Relaxed structures from a DFT study of S on N's site in Si3N4 (P63/m)

They can include metastable forms and reference structures, such as a clean host or a free molecule. Learned potentials proposed many of the starting structures, and made any amorphous part.

A periodic cell (N95SSi72, charge -3), relaxed in DD-r2SCAN (24.8% exact exchange):
168
Lattice="0 -13.1054 0 11.3496 -6.5527 0 -3.7832 6.5527 11.5686" pbc="T T T"
N 8.631 -15.334 0.73
Si 5.341 -14.576 0.714
Si 10.001 -14.262 0.716
N 1.432 -11.131 0.708
Si -0.167 -10.473 0.72
N 0.02 -8.764 0.749
N 4.767 -8.655 0.737
Si 1.589 -8.062 0.724
Si 9.099 -8.115 0.728
Si 6.181 -7.682 0.724
N 8.944 -6.37 0.728
N 1.397 -6.348 0.727
N 5.133 -4.606 0.718
Si 3.553 -3.895 0.696
N 0.99 -2.167 0.712
N 3.758 -2.193 0.73
Si 2.397 -1.146 0.713
N 5.123 -12.894 0.755
N 8.935 -10.962 0.804
Si 7.192 -10.507 0.797
N 7.505 -8.748 0.752
N 2.767 -4.397 2.149
N 10.364 -17.529 2.165
Si 7.777 -15.766 2.156
N 6.196 -15.077 2.164
N 2.354 -13.308 2.17
N 9.938 -13.291 2.162
Si 5.152 -11.966 2.165
Si 2.218 -11.586 2.165
Si 9.749 -11.549 2.167
N 3.785 -10.905 2.204
Si 3.994 -9.206 2.174
N 2.415 -8.504 2.179
N 9.978 -8.493 2.181
N 6.17 -6.746 2.183
Si 1.365 -5.403 2.163
Si 8.944 -5.414 2.158
Si 5.985 -5.034 2.157
N 0.005 -4.36 2.193
N 7.573 -4.371 2.168
Si 0.2 -2.653 2.163
N 6.531 -10.951 2.341
N 8.581 -15.268 3.611
Si 5.368 -14.609 3.604
Si 9.968 -14.237 3.605
N 5.158 -12.904 3.646
N 1.376 -11.133 3.615
Si -0.204 -10.444 3.609
N -0.009 -8.732 3.616
N 4.791 -8.695 3.627
Si 1.578 -8.062 3.617
Si 9.151 -8.06 3.621
Si 6.197 -7.698 3.622
N 1.393 -6.349 3.611
N 8.968 -6.344 3.617
N 5.16 -4.584 3.602
Si 3.579 -3.889 3.575
N 1.01 -2.157 3.615
N 3.783 -2.183 3.6
Si 2.409 -1.145 3.608
N 8.954 -11.129 3.658
Si 7.371 -10.443 3.693
N 7.571 -8.729 3.656
Si 5.993 -5.035 5.047
N 2.778 -4.391 5.001
N 7.575 -4.362 5.044
Si 5.162 -11.952 5.075
Si 2.206 -11.585 5.058
N 3.788 -10.911 5.074
N 6.56 -10.94 5.131
Si 3.992 -9.203 5.069
N 2.409 -8.514 5.064
N -1.406 -6.755 5.065
N 6.17 -6.751 5.068
Si 1.382 -5.404 5.057
Si 8.943 -5.399 5.056
Si -1.569 -5.034 5.083
N 0.013 -4.362 5.07
Si 0.214 -2.655 5.063
Si 7.776 -2.653 5.057
N -1.365 -1.953 5.068
N 6.203 -1.952 5.056
N 2.378 -0.197 5.055
N -1.008 2.164 5.056
Si 3.588 -3.889 6.437
N 8.576 -15.268 6.506
N 5.178 -12.896 6.519
N 1.368 -11.139 6.5
N 8.951 -11.132 6.53
Si -0.21 -10.442 6.507
N -0.005 -8.738 6.504
N 4.794 -8.708 6.515
N 7.561 -8.731 6.531
Si 1.582 -8.06 6.518
Si 9.148 -8.062 6.513
Si -1.377 -7.699 6.513
Si 6.187 -7.685 6.527
N 1.377 -6.357 6.486
N 8.964 -6.345 6.498
N 5.17 -4.575 6.473
N 3.787 -2.175 6.468
N 1.012 -2.145 6.503
Si 5.368 -1.503 6.502
Si 2.414 -1.142 6.503
Si 7.368 -10.446 6.557
N 2.749 -4.4 7.789
N 0.006 -4.353 7.935
N 7.57 -4.36 7.928
N -1.364 -1.948 7.949
N 6.194 -1.94 7.944
N 2.383 -0.19 7.939
Si -2.419 1.151 7.95
N -1.017 2.157 7.941
Si 5.159 -11.967 7.976
N 6.581 -10.978 7.992
N 3.787 -10.923 7.951
Si 3.992 -9.212 7.969
N 2.408 -8.528 7.958
N -1.428 -6.758 7.953
N 6.157 -6.738 7.969
Si 1.372 -5.415 7.965
Si -1.56 -5.035 7.974
Si 5.965 -4.996 7.963
Si 0.215 -2.654 7.956
Si 7.765 -2.653 7.959
Si 2.198 1.521 7.951
N 5.152 -4.409 9.326
Si 3.409 -3.953 9.331
Si 7.402 -10.474 9.431
N 4.846 -8.78 9.395
N 7.587 -8.765 9.39
N -0.027 -8.746 9.383
Si 1.556 -8.025 9.409
Si -1.386 -7.699 9.411
Si 6.219 -7.71 9.414
N 1.342 -6.343 9.375
N -2.349 -4.579 9.43
N 3.722 -2.195 9.371
N 0.985 -2.103 9.392
Si 5.316 -1.561 9.398
Si -2.193 -1.509 9.403
Si 2.398 -1.128 9.398
N -2.385 0.206 9.385
N 5.158 0.183 9.407
N 1.348 1.947 9.39
Si -0.232 2.658 9.401
N -2.793 4.385 9.41
N 3.792 -10.909 10.845
Si 3.974 -9.17 10.847
N 2.312 -8.652 10.846
N -1.411 -6.754 10.847
N 6.397 -6.781 10.849
S 3.81 -6.335 10.849
Si 1.939 -5.187 10.85
Si 5.719 -5.113 10.849
N 7.456 -4.389 10.845
Si 0.225 -2.659 10.849
Si 7.718 -2.7 10.846
N -1.363 -1.952 10.848
N 6.164 -1.945 10.847
N 2.381 -0.18 10.845
Si -2.517 1.153 10.841
Si 2.204 1.54 10.84
N -1.064 2.155 10.834
Si 5.152 -11.969 10.851
N 6.584 -10.989 10.859
Si -1.414 -5.022 10.853
N 0.156 -4.34 10.852

A periodic cell (N95SSi72, charge +1), relaxed in r2SCAN:
168
Lattice="0 -13.173 0 11.4081 -6.5865 0 -3.8027 6.5865 11.6245" pbc="T T T"
N 8.623 -15.342 0.722
Si 5.391 -14.705 0.718
Si 10.03 -14.335 0.712
N 5.167 -12.989 0.708
N 1.368 -11.207 0.722
N 8.996 -11.193 0.735
Si -0.208 -10.492 0.712
Si 7.4 -10.513 0.725
N -0.001 -8.782 0.701
N 4.821 -8.781 0.735
N 7.605 -8.782 0.743
Si 1.583 -8.107 0.712
Si 9.206 -8.094 0.725
Si 6.208 -7.739 0.726
N 1.415 -6.384 0.722
N 8.997 -6.371 0.735
N 5.181 -4.567 0.708
Si 3.583 -3.904 0.718
N 1.059 -2.203 0.708
N 3.802 -2.196 0.729
Si 2.433 -1.151 0.718
N 10.392 -17.553 2.167
Si 7.819 -15.822 2.177
N 6.23 -15.133 2.178
N 2.384 -13.383 2.179
N 10.023 -13.396 2.167
Si 5.128 -12.063 2.161
Si 2.187 -11.663 2.177
Si 9.854 -11.684 2.16
N 6.587 -11.122 2.152
N 3.782 -10.989 2.181
Si 3.967 -9.279 2.16
N 2.399 -8.569 2.167
N 10.14 -8.494 2.152
N 6.087 -6.73 2.153
Si 1.401 -5.447 2.177
Si 8.993 -5.383 2.16
Si 6.002 -4.997 2.161
N 0.019 -4.402 2.181
N 2.792 -4.416 2.178
N 7.605 -4.368 2.181
Si 0.276 -2.7 2.161
N 8.621 -15.328 3.633
Si 5.391 -14.703 3.634
Si 10.035 -14.329 3.633
N 5.176 -12.982 3.634
N 9.014 -11.311 3.633
N 1.357 -11.215 3.633
Si 7.382 -10.867 3.633
Si -0.215 -10.49 3.632
N -0.001 -8.782 3.632
S 7.605 -8.782 3.633
N 4.71 -8.738 3.634
Si 1.586 -8.113 3.632
Si 9.522 -7.933 3.633
Si 5.911 -7.546 3.634
N 1.428 -6.389 3.633
N 9.09 -6.297 3.633
N 5.182 -4.579 3.634
Si 3.584 -3.905 3.634
N 1.048 -2.199 3.634
N 3.802 -2.196 3.634
Si 2.431 -1.152 3.634
Si 5.128 -12.063 5.106
Si 2.187 -11.663 5.088
N 6.587 -11.123 5.115
N 3.783 -10.989 5.086
Si 3.967 -9.279 5.108
N 2.399 -8.57 5.098
N -1.385 -6.81 5.098
N 6.087 -6.73 5.115
Si 1.401 -5.447 5.088
Si 8.993 -5.384 5.108
Si -1.554 -5.097 5.108
Si 6.002 -4.997 5.106
N 0.019 -4.402 5.086
N 2.792 -4.416 5.09
N 7.605 -4.368 5.086
Si 0.276 -2.7 5.106
Si 7.818 -2.649 5.088
N 6.23 -1.961 5.09
N -1.268 -1.907 5.115
N 2.385 -0.211 5.09
N -1.017 2.206 5.098
N 8.622 -15.341 6.543
N 1.368 -11.208 6.543
N 8.997 -11.192 6.532
Si 7.4 -10.513 6.541
N 4.821 -8.782 6.532
N 7.605 -8.782 6.524
Si 9.206 -8.094 6.541
Si 6.208 -7.739 6.542
N 1.416 -6.383 6.543
N 8.996 -6.372 6.532
N 3.802 -2.196 6.541
N 5.167 -12.989 6.559
Si -0.208 -10.492 6.553
N -0.001 -8.782 6.562
Si 1.584 -8.106 6.553
Si -1.378 -7.748 6.553
N 5.18 -4.567 6.56
Si 3.583 -3.903 6.551
N 1.059 -2.203 6.56
Si 5.391 -1.532 6.551
Si 2.433 -1.152 6.551
Si 5.176 -12.025 7.999
N 3.801 -10.979 7.994
N 6.587 -11.008 7.986
Si 4.012 -9.266 7.997
N 2.431 -8.558 7.995
N -1.41 -6.788 7.995
N 6.186 -6.788 7.986
Si 1.382 -5.433 7.995
Si -1.588 -5.065 7.997
Si 6.011 -5.057 7.999
N 0.002 -4.391 7.994
N 2.784 -4.414 8
N 7.604 -4.389 7.994
Si 0.219 -2.677 7.999
Si 7.815 -2.672 7.995
N -1.367 -1.964 7.986
N 6.232 -1.969 8
N 2.391 -0.204 8
Si -2.426 1.158 7.997
Si 2.209 1.519 7.995
N -1.023 2.173 7.995
Si 7.392 -10.499 9.44
N 4.826 -8.765 9.443
N 7.605 -8.782 9.431
Si 1.591 -8.107 9.446
Si -1.381 -7.741 9.446
Si 6.224 -7.739 9.44
N 1.407 -6.383 9.442
N -2.429 -4.611 9.443
Si -2.21 -1.521 9.44
N -2.399 0.202 9.443
N 1.373 1.973 9.442
Si -0.212 2.675 9.446
N -2.782 4.411 9.442
N -0.001 -8.782 9.45
N 5.177 -4.611 9.452
Si 3.59 -3.913 9.451
N 1.022 -2.178 9.452
N 3.802 -2.196 9.456
Si 5.395 -1.521 9.451
Si 2.421 -1.154 9.451
N 5.207 0.203 9.452
Si 5.18 -12.015 10.895
N 3.802 -10.975 10.897
N 6.583 -10.999 10.892
Si 4.014 -9.259 10.894
N 2.432 -8.554 10.895
N -1.414 -6.789 10.895
N 6.196 -6.789 10.892
Si 1.374 -5.438 10.893
Si -1.595 -5.067 10.894
Si 6.018 -5.065 10.895
N -0.003 -4.392 10.898
N 2.784 -4.42 10.905
N 7.607 -4.392 10.897
Si 0.209 -2.679 10.895
Si 7.824 -2.677 10.893
N -1.373 -1.972 10.892
N 6.238 -1.965 10.905
N 2.384 -0.202 10.905
Si -2.421 1.153 10.894
Si 2.208 1.529 10.893
N -1.02 2.17 10.895

A periodic cell (N95SSi72, charge -1), relaxed in r2SCAN:
168
Lattice="0 -13.173 0 11.4081 -6.5865 0 -3.8027 6.5865 11.6245" pbc="T T T"
N 8.626 -15.339 0.711
Si 5.397 -14.704 0.716
Si 10.03 -14.327 0.702
N 5.184 -12.988 0.705
N 1.365 -11.213 0.721
N 8.991 -11.186 0.728
Si -0.208 -10.487 0.714
Si 7.389 -10.493 0.733
N -0.002 -8.777 0.694
N 4.812 -8.807 0.747
N 7.584 -8.767 0.725
Si 1.588 -8.111 0.718
Si 9.186 -8.103 0.736
N 1.42 -6.384 0.724
N 9.013 -6.373 0.736
N 5.205 -4.498 0.698
Si 3.593 -3.894 0.723
N 1.045 -2.198 0.712
N 3.799 -2.183 0.726
Si 2.422 -1.153 0.722
Si 6.171 -7.713 0.812
N 10.401 -17.547 2.168
Si 7.83 -15.826 2.173
N 6.245 -15.123 2.171
N 2.365 -13.396 2.183
N 10.013 -13.389 2.158
Si 5.162 -12.064 2.169
Si 2.188 -11.677 2.178
Si 9.841 -11.67 2.165
N 6.602 -11.11 2.159
N 3.783 -11.033 2.165
Si 3.977 -9.325 2.185
N 2.39 -8.605 2.16
N 10.108 -8.519 2.157
N 5.964 -6.692 2.169
Si 1.402 -5.442 2.183
Si 9.011 -5.403 2.176
Si 6.028 -4.994 2.153
N 0.018 -4.399 2.17
N 2.796 -4.408 2.178
N 7.635 -4.37 2.167
Si 0.248 -2.691 2.168
N 8.632 -15.326 3.63
Si 5.394 -14.719 3.633
Si 10.047 -14.321 3.628
N 5.185 -12.997 3.632
N 9.011 -11.285 3.631
N 1.361 -11.224 3.634
Si 7.4 -10.683 3.632
Si -0.205 -10.484 3.633
N 0.01 -8.776 3.631
N 4.729 -8.844 3.632
S 7.43 -8.632 3.633
Si 1.612 -8.103 3.631
Si 9.374 -8.018 3.635
Si 4.803 -7.017 3.633
N 1.35 -6.386 3.632
N 9.138 -6.312 3.634
N 5.27 -4.439 3.633
Si 3.614 -3.925 3.634
N 1.035 -2.202 3.637
N 3.798 -2.2 3.634
Si 2.422 -1.168 3.638
Si 5.162 -12.064 5.096
Si 2.188 -11.678 5.091
N 6.602 -11.11 5.105
N 3.783 -11.033 5.1
Si 3.978 -9.325 5.079
N 2.391 -8.605 5.102
N -1.395 -6.802 5.098
N 5.964 -6.692 5.096
Si 1.402 -5.442 5.08
Si 9.011 -5.403 5.093
Si -1.567 -5.082 5.097
Si 6.027 -4.994 5.113
N 0.018 -4.399 5.097
N 2.796 -4.407 5.089
N 7.635 -4.37 5.098
Si 0.248 -2.691 5.105
Si 7.829 -2.653 5.087
N 6.245 -1.95 5.095
N -1.301 -1.932 5.113
N 2.365 -0.225 5.094
N -1.008 2.212 5.098
N 8.624 -15.338 6.548
N 1.366 -11.216 6.547
N 8.99 -11.184 6.535
Si 7.388 -10.492 6.531
N 4.813 -8.808 6.517
N 7.584 -8.767 6.541
Si 1.59 -8.11 6.543
Si 9.186 -8.103 6.534
Si -1.379 -7.741 6.55
Si 6.171 -7.712 6.452
N 1.42 -6.383 6.538
N 9.013 -6.373 6.534
Si 3.593 -3.893 6.546
N 3.799 -2.183 6.544
N 5.184 -12.989 6.56
Si -0.206 -10.489 6.552
N -0.002 -8.777 6.568
N 5.205 -4.497 6.568
N 1.045 -2.198 6.563
Si 5.396 -1.531 6.551
Si 2.422 -1.153 6.558
Si 5.179 -12.024 7.997
N 3.799 -10.984 7.997
N 6.586 -11.006 7.987
Si 4.017 -9.268 7.979
N 2.43 -8.56 7.992
N -1.412 -6.784 7.997
N 6.166 -6.787 7.959
Si 1.385 -5.43 7.988
Si -1.593 -5.058 7.992
Si 6.008 -5.058 7.989
N 0.001 -4.391 7.996
N 2.787 -4.412 7.995
N 7.607 -4.39 8.001
Si 0.212 -2.674 8.003
Si 7.815 -2.674 7.997
N -1.375 -1.967 7.988
N 6.237 -1.961 8.006
N 2.384 -0.207 8.012
Si -2.424 1.156 7.993
Si 2.209 1.515 7.998
N -1.022 2.178 7.998
Si 7.388 -10.493 9.437
N 4.825 -8.766 9.432
N 7.601 -8.776 9.433
Si 1.595 -8.105 9.44
Si -1.382 -7.739 9.447
Si 6.218 -7.732 9.411
N 1.407 -6.381 9.437
N -2.432 -4.609 9.443
N 5.178 -4.606 9.449
Si 3.591 -3.909 9.45
Si -2.213 -1.521 9.441
N -2.393 0.205 9.444
N 1.374 1.975 9.443
Si -0.21 2.676 9.448
N -2.783 4.412 9.447
N 0 -8.779 9.451
N 1.017 -2.18 9.457
N 3.799 -2.191 9.452
Si 5.392 -1.519 9.454
Si 2.414 -1.149 9.477
N 5.208 0.205 9.454
Si 5.181 -12.016 10.902
N 3.804 -10.976 10.89
N 6.584 -10.995 10.892
Si 4.016 -9.26 10.885
N 2.437 -8.547 10.886
N -1.419 -6.789 10.896
N 6.193 -6.787 10.877
Si 1.377 -5.435 10.893
Si -1.596 -5.066 10.895
Si 6.013 -5.062 10.895
N -0.005 -4.396 10.891
N 2.784 -4.419 10.9
N 7.607 -4.392 10.896
Si 0.211 -2.68 10.91
Si 7.816 -2.676 10.898
N -1.376 -1.975 10.891
N 6.23 -1.967 10.907
N 2.363 -0.202 10.93
Si -2.418 1.154 10.899
Si 2.206 1.527 10.902
N -1.017 2.174 10.899

A periodic cell (N95SSi72, charge -3), relaxed in r2SCAN:
168
Lattice="0 -13.173 0 11.4081 -6.5865 0 -3.8027 6.5865 11.6245" pbc="T T T"
N 8.675 -15.412 0.733
Si 5.368 -14.65 0.719
Si 10.052 -14.335 0.72
N 1.437 -11.189 0.712
Si -0.168 -10.527 0.724
N 4.792 -8.7 0.74
Si 9.147 -8.157 0.731
Si 1.597 -8.103 0.727
Si 6.213 -7.722 0.728
N 1.405 -6.381 0.731
N 8.991 -6.403 0.731
N 5.159 -4.63 0.722
Si 3.571 -3.915 0.7
N 0.996 -2.177 0.716
N 3.778 -2.204 0.733
Si 2.41 -1.151 0.716
N 5.149 -12.961 0.761
N 8.984 -11.015 0.809
Si 7.228 -10.562 0.799
N 0.019 -8.809 0.752
N 7.545 -8.793 0.755
N 10.417 -17.62 2.176
Si 7.817 -15.847 2.167
N 6.229 -15.155 2.175
N 2.365 -13.376 2.181
N 9.989 -13.359 2.173
Si 5.179 -12.028 2.177
Si 2.229 -11.646 2.175
Si 9.799 -11.608 2.178
N 3.804 -10.962 2.214
Si 4.015 -9.254 2.184
N 2.428 -8.547 2.189
N 10.031 -8.536 2.192
N 6.201 -6.78 2.193
Si 1.373 -5.431 2.173
Si 8.99 -5.443 2.169
Si 6.015 -5.06 2.167
N 0.005 -4.383 2.203
N 2.782 -4.42 2.159
N 7.612 -4.394 2.179
Si 0.201 -2.667 2.173
N 6.564 -11.008 2.351
N 8.626 -15.346 3.629
Si 5.396 -14.684 3.622
Si 10.02 -14.31 3.623
N 1.382 -11.191 3.633
Si -0.206 -10.498 3.626
N -0.009 -8.777 3.634
N 4.816 -8.74 3.644
Si 1.587 -8.103 3.633
Si 9.199 -8.102 3.639
Si 6.229 -7.737 3.639
N 1.401 -6.382 3.627
N 9.014 -6.377 3.635
N 5.185 -4.608 3.619
Si 3.597 -3.91 3.592
N 1.015 -2.168 3.632
N 3.802 -2.194 3.617
Si 2.421 -1.151 3.625
N 5.185 -12.972 3.665
N 8.999 -11.186 3.675
Si 7.408 -10.498 3.711
N 7.61 -8.775 3.673
N 2.792 -4.414 5.025
Si 5.188 -12.015 5.101
Si 2.217 -11.645 5.082
N 3.807 -10.968 5.099
Si 4.013 -9.251 5.093
N 2.423 -8.558 5.088
N -1.414 -6.789 5.09
N 6.201 -6.786 5.093
Si 1.389 -5.432 5.081
Si 8.989 -5.427 5.081
Si -1.578 -5.06 5.108
Si 6.023 -5.061 5.072
N 0.013 -4.385 5.095
N 7.614 -4.384 5.069
Si 0.215 -2.669 5.088
Si 7.817 -2.667 5.082
N -1.371 -1.963 5.093
N 6.235 -1.962 5.081
N 2.39 -0.197 5.079
N -1.014 2.175 5.081
N 6.593 -10.997 5.156
N 8.621 -15.346 6.537
N 1.375 -11.197 6.532
Si -0.211 -10.496 6.538
N -0.004 -8.783 6.536
N 4.819 -8.752 6.547
Si 1.59 -8.102 6.549
Si 9.195 -8.103 6.545
Si -1.384 -7.739 6.544
N 1.385 -6.39 6.516
N 9.011 -6.378 6.53
N 5.196 -4.599 6.504
Si 3.605 -3.91 6.468
N 1.018 -2.156 6.535
N 3.807 -2.187 6.501
Si 5.395 -1.511 6.535
Si 2.427 -1.148 6.534
N 5.205 -12.963 6.552
N 8.996 -11.19 6.562
Si 7.406 -10.501 6.589
N 7.601 -8.776 6.563
Si 6.219 -7.725 6.558
N 2.763 -4.424 7.827
Si 5.186 -12.029 8.015
N 3.806 -10.979 7.99
N 6.614 -11.035 8.031
Si 4.013 -9.26 8.007
N 2.421 -8.573 7.996
N -1.436 -6.792 7.992
N 6.188 -6.772 8.007
Si 1.379 -5.444 8.002
Si -1.569 -5.061 8.013
Si 5.996 -5.021 8.001
N 0.006 -4.376 7.973
N 7.61 -4.383 7.966
Si 0.216 -2.669 7.994
Si 7.805 -2.666 7.998
N -1.37 -1.958 7.988
N 6.228 -1.948 7.983
N 2.395 -0.191 7.978
Si -2.431 1.157 7.988
Si 2.209 1.528 7.99
N -1.022 2.168 7.979
N -0.026 -8.791 9.429
N 4.871 -8.824 9.441
N 7.626 -8.81 9.436
N 1.348 -6.376 9.418
N 5.181 -4.428 9.37
Si 3.426 -3.974 9.378
N 3.742 -2.206 9.416
N 0.991 -2.113 9.438
Si 5.344 -1.57 9.444
Si -2.205 -1.516 9.448
Si 2.41 -1.134 9.444
N -2.397 0.207 9.43
N 1.355 1.956 9.436
Si -0.233 2.671 9.446
Si 7.439 -10.528 9.476
Si 1.565 -8.066 9.453
Si -1.393 -7.739 9.456
Si 6.25 -7.75 9.459
N -2.363 -4.603 9.476
N 5.186 0.184 9.453
N -2.807 4.409 9.455
Si 5.179 -12.031 10.904
N 3.811 -10.965 10.897
N 6.617 -11.045 10.911
Si 3.995 -9.219 10.899
N 2.325 -8.695 10.898
N -1.419 -6.788 10.899
N 6.432 -6.816 10.902
S 3.831 -6.365 10.902
Si 1.955 -5.209 10.902
Si 5.747 -5.139 10.901
Si -1.423 -5.048 10.905
N 0.153 -4.361 10.904
N 7.495 -4.411 10.898
Si 0.224 -2.672 10.901
Si 7.759 -2.714 10.898
N -1.37 -1.959 10.9
N 6.198 -1.954 10.9
N 2.392 -0.181 10.898
Si -2.529 1.159 10.893
Si 2.215 1.548 10.892
N -1.069 2.165 10.886
